Relaxed structures: F-43m LiZnP(110) on I4/mmm Pr2O2Te(103)

3 cells of LiZnP(110) on 2 of Pr2O2Te(103), with [1-10] along [010]; the film is strained by +4.5% and +1.4% in the plane and −1.2% along its normal. The learned potential PET-MAD placed the film on the substrate, for up to three pairs of terminations. DFT then relaxed up to 6 Å on each side of the interface, with the rest of the substrate held and the rest of the film rigid, and the same atoms of each slab alone.

The interface (33 Li, 28 O, 33 P, 28 Pr, 14 Te and 33 Zn atoms), relaxed in r2SCAN+rVV10:
169
Lattice="4.0784 0 0 0 17.8297 0 0 0 56" pbc="T T F"
O 2.041 4.009 7.331
O 0.002 12.924 7.331
Pr 2.037 1.741 8.024
Pr 4.074 4.88 8.041
Te 2.033 7.85 8.013
Pr 4.076 10.656 8.024
Pr 2.034 13.794 8.041
Te 4.072 16.765 8.013
O 4.078 2.65 8.777
O 2.038 11.565 8.777
O 2.04 1.31 10.29
O 0.001 10.225 10.29
Pr 4.076 7.916 10.908
Pr 2.037 16.831 10.908
Te 2.039 5.051 10.979
Te 0 13.965 10.979
Pr 4.078 2.165 11.133
Pr 2.038 11.08 11.133
O 2.039 8.82 11.764
O 0 17.735 11.764
O 0 7.437 13.264
O 2.039 16.352 13.264
Pr 0 5.178 13.936
Pr 2.039 14.093 13.936
Te 2.039 2.28 14.005
Te 0 11.195 14.005
Pr 2.039 8.296 14.074
Pr 0 17.211 14.074
O 2.039 6.038 14.747
O 0 14.953 14.747
O 0 4.638 16.23
O 2.039 13.553 16.23
Pr 0 2.38 16.903
Pr 2.039 11.295 16.903
Pr 2.039 5.498 17.041
Te 0 8.396 16.972
Pr 0 14.412 17.041
Te 2.039 17.311 16.972
O 2.039 3.239 17.714
O 0 12.154 17.714
O 0 1.84 19.197
O 2.039 10.755 19.197
Te 0 5.597 19.939
Pr 2.039 8.496 19.869
Te 2.039 14.512 19.939
Pr 0 17.411 19.869
Pr 2.039 2.699 20.007
Pr 0 11.614 20.007
O 2.039 0.44 20.68
O 0 9.355 20.68
O 2.002 7.927 22.142
O 0.025 16.884 22.192
Pr 0.073 14.608 22.831
Pr 1.927 5.694 22.884
Te 2.086 11.754 22.863
Te 4.013 2.783 23.023
Pr 4.047 8.819 22.955
Pr 2.065 17.726 23.017
O 3.969 6.562 23.651
O 2.105 15.457 23.68
O 0.158 13.966 25.106
O 1.815 5.275 25.237
Te 2.165 9.028 25.659
Pr 0.244 11.734 25.755
Pr 1.639 3.036 25.99
Pr 3.889 6.207 25.97
Pr 2.206 14.794 25.97
Te 3.724 17.772 26.076
O 2.308 12.434 26.623
O 3.697 3.972 26.731
Li 2.624 9.258 28.354
Li 3.431 3.706 28.535
Li 0.828 16.752 28.486
Zn 2.581 12.892 28.641
P 0.559 14.171 28.616
P 1.127 2.052 28.843
P 0.619 7.667 28.76
Zn 3.118 0.86 28.891
Zn 2.675 6.66 29.32
P 2.69 10.935 30.402
Zn 0.659 9.463 30.523
Li 0.63 12.467 30.483
P 2.879 16.897 30.594
Zn 0.706 15.339 30.667
Li 0.9 0.528 30.785
Zn 0.901 3.425 30.784
P 2.836 4.867 30.789
Li 0.72 6.285 30.887
Li 2.758 9.517 32.545
Zn 2.85 0.506 32.635
P 0.74 8.012 32.639
Zn 2.753 12.401 32.569
P 0.743 13.872 32.619
Li 2.787 15.38 32.611
P 0.791 1.988 32.727
Li 2.838 3.408 32.74
Zn 2.799 6.536 32.702
Li 0.758 0.512 34.63
Zn 0.759 3.502 34.63
P 2.799 4.985 34.631
Li 0.758 6.455 34.63
Zn 0.759 9.445 34.63
P 2.799 10.928 34.631
Li 0.758 12.398 34.63
Zn 0.759 15.388 34.63
P 2.799 16.871 34.631
Zn 2.799 0.53 36.617
P 0.759 2.013 36.619
Li 2.797 3.483 36.617
Zn 2.799 6.473 36.617
P 0.759 7.956 36.619
Li 2.797 9.427 36.617
Zn 2.799 12.417 36.617
P 0.759 13.899 36.619
Li 2.797 15.37 36.617
Li 0.758 0.512 38.605
Zn 0.759 3.502 38.605
P 2.799 4.985 38.606
Li 0.758 6.455 38.605
Zn 0.759 9.445 38.605
P 2.799 10.928 38.606
Li 0.758 12.398 38.605
Zn 0.759 15.388 38.605
P 2.799 16.871 38.606
Zn 2.799 0.53 40.592
P 0.759 2.013 40.594
Li 2.797 3.483 40.592
Zn 2.799 6.473 40.592
P 0.759 7.956 40.594
Li 2.797 9.427 40.592
Zn 2.799 12.417 40.592
P 0.759 13.899 40.594
Li 2.797 15.37 40.592
Li 0.758 0.512 42.58
Zn 0.759 3.502 42.58
P 2.799 4.985 42.581
Li 0.758 6.455 42.58
Zn 0.759 9.445 42.58
P 2.799 10.928 42.581
Li 0.758 12.398 42.58
Zn 0.759 15.388 42.58
P 2.799 16.871 42.581
Zn 2.798 0.547 44.548
P 0.76 2.022 44.541
Zn 2.798 6.49 44.548
P 0.76 7.965 44.541
Zn 2.798 12.434 44.548
P 0.76 13.908 44.541
Li 2.799 3.487 44.559
Li 2.799 9.43 44.559
Li 2.799 15.373 44.559
Li 0.759 0.441 46.462
Li 0.759 6.385 46.462
Li 0.759 12.328 46.462
Zn 0.761 3.457 46.568
P 2.799 4.944 46.588
Zn 0.761 9.4 46.568
P 2.799 10.887 46.588
Zn 0.761 15.343 46.568
P 2.799 16.83 46.588
Zn 2.799 0.881 48.091
Zn 2.799 6.825 48.091
Zn 2.799 12.768 48.091
P 0.761 1.996 48.502
P 0.761 7.939 48.502
P 0.761 13.882 48.502
Li 2.798 3.488 48.686
Li 2.798 9.431 48.686
Li 2.798 15.375 48.686

The strained slab of F-43m LiZnP(110) alone (33 Li, 33 P and 33 Zn atoms), relaxed in r2SCAN+rVV10:
99
Lattice="4.0784 0 0 0 17.8297 0 0 0 33.6" pbc="T T F"
Li 2.774 3.508 6.671
Li 2.774 9.451 6.671
Li 2.774 15.395 6.671
P 0.735 1.998 6.88
P 0.735 7.941 6.88
P 0.735 13.884 6.88
Zn 2.775 0.892 7.321
Zn 2.775 6.835 7.321
Zn 2.775 12.778 7.321
Zn 0.736 3.461 8.813
P 2.775 4.951 8.814
Zn 0.736 9.404 8.813
P 2.775 10.894 8.814
Zn 0.736 15.347 8.813
P 2.775 16.837 8.814
Li 0.735 0.452 8.925
Li 0.735 6.396 8.925
Li 0.735 12.339 8.925
Li 2.775 3.495 10.833
Li 2.775 9.438 10.833
Li 2.775 15.381 10.833
Zn 2.774 0.548 10.858
P 0.735 2.018 10.861
Zn 2.774 6.491 10.858
P 0.735 7.961 10.861
Zn 2.774 12.435 10.858
P 0.735 13.904 10.861
Li 0.734 0.513 12.826
Zn 0.736 3.502 12.826
P 2.775 4.985 12.828
Li 0.734 6.456 12.826
Zn 0.736 9.446 12.826
P 2.775 10.929 12.828
Li 0.734 12.399 12.826
Zn 0.736 15.389 12.826
P 2.775 16.872 12.828
Zn 2.775 0.531 14.814
P 0.736 2.014 14.816
Li 2.773 3.484 14.814
Zn 2.775 6.474 14.814
P 0.736 7.957 14.816
Li 2.773 9.428 14.814
Zn 2.775 12.417 14.814
P 0.736 13.9 14.816
Li 2.773 15.371 14.814
Li 0.734 0.513 16.801
Zn 0.736 3.502 16.801
P 2.775 4.985 16.803
Li 0.734 6.456 16.801
Zn 0.736 9.446 16.801
P 2.775 10.929 16.803
Li 0.734 12.399 16.801
Zn 0.736 15.389 16.801
P 2.775 16.872 16.803
Zn 2.775 0.531 18.789
P 0.736 2.014 18.79
Li 2.773 3.484 18.789
Zn 2.775 6.474 18.789
P 0.736 7.957 18.79
Li 2.773 9.428 18.789
Zn 2.775 12.417 18.789
P 0.736 13.9 18.79
Li 2.773 15.371 18.789
Li 0.734 0.513 20.776
Zn 0.736 3.502 20.776
P 2.775 4.985 20.778
Li 0.734 6.456 20.776
Zn 0.736 9.446 20.776
P 2.775 10.929 20.778
Li 0.734 12.399 20.776
Zn 0.736 15.389 20.776
P 2.775 16.872 20.778
Zn 2.774 0.548 22.745
P 0.736 2.023 22.738
Zn 2.774 6.491 22.745
P 0.736 7.966 22.738
Zn 2.774 12.434 22.745
P 0.736 13.909 22.738
Li 2.775 3.488 22.756
Li 2.775 9.431 22.756
Li 2.775 15.374 22.756
Li 0.735 0.442 24.658
Li 0.735 6.385 24.658
Li 0.735 12.329 24.658
Zn 0.737 3.457 24.765
P 2.775 4.944 24.785
Zn 0.737 9.4 24.765
P 2.775 10.888 24.785
Zn 0.737 15.344 24.765
P 2.775 16.831 24.785
Zn 2.775 0.882 26.288
Zn 2.775 6.825 26.288
Zn 2.775 12.769 26.288
P 0.737 1.996 26.698
P 0.737 7.94 26.698
P 0.737 13.883 26.698
Li 2.774 3.489 26.883
Li 2.774 9.432 26.883
Li 2.774 15.375 26.883
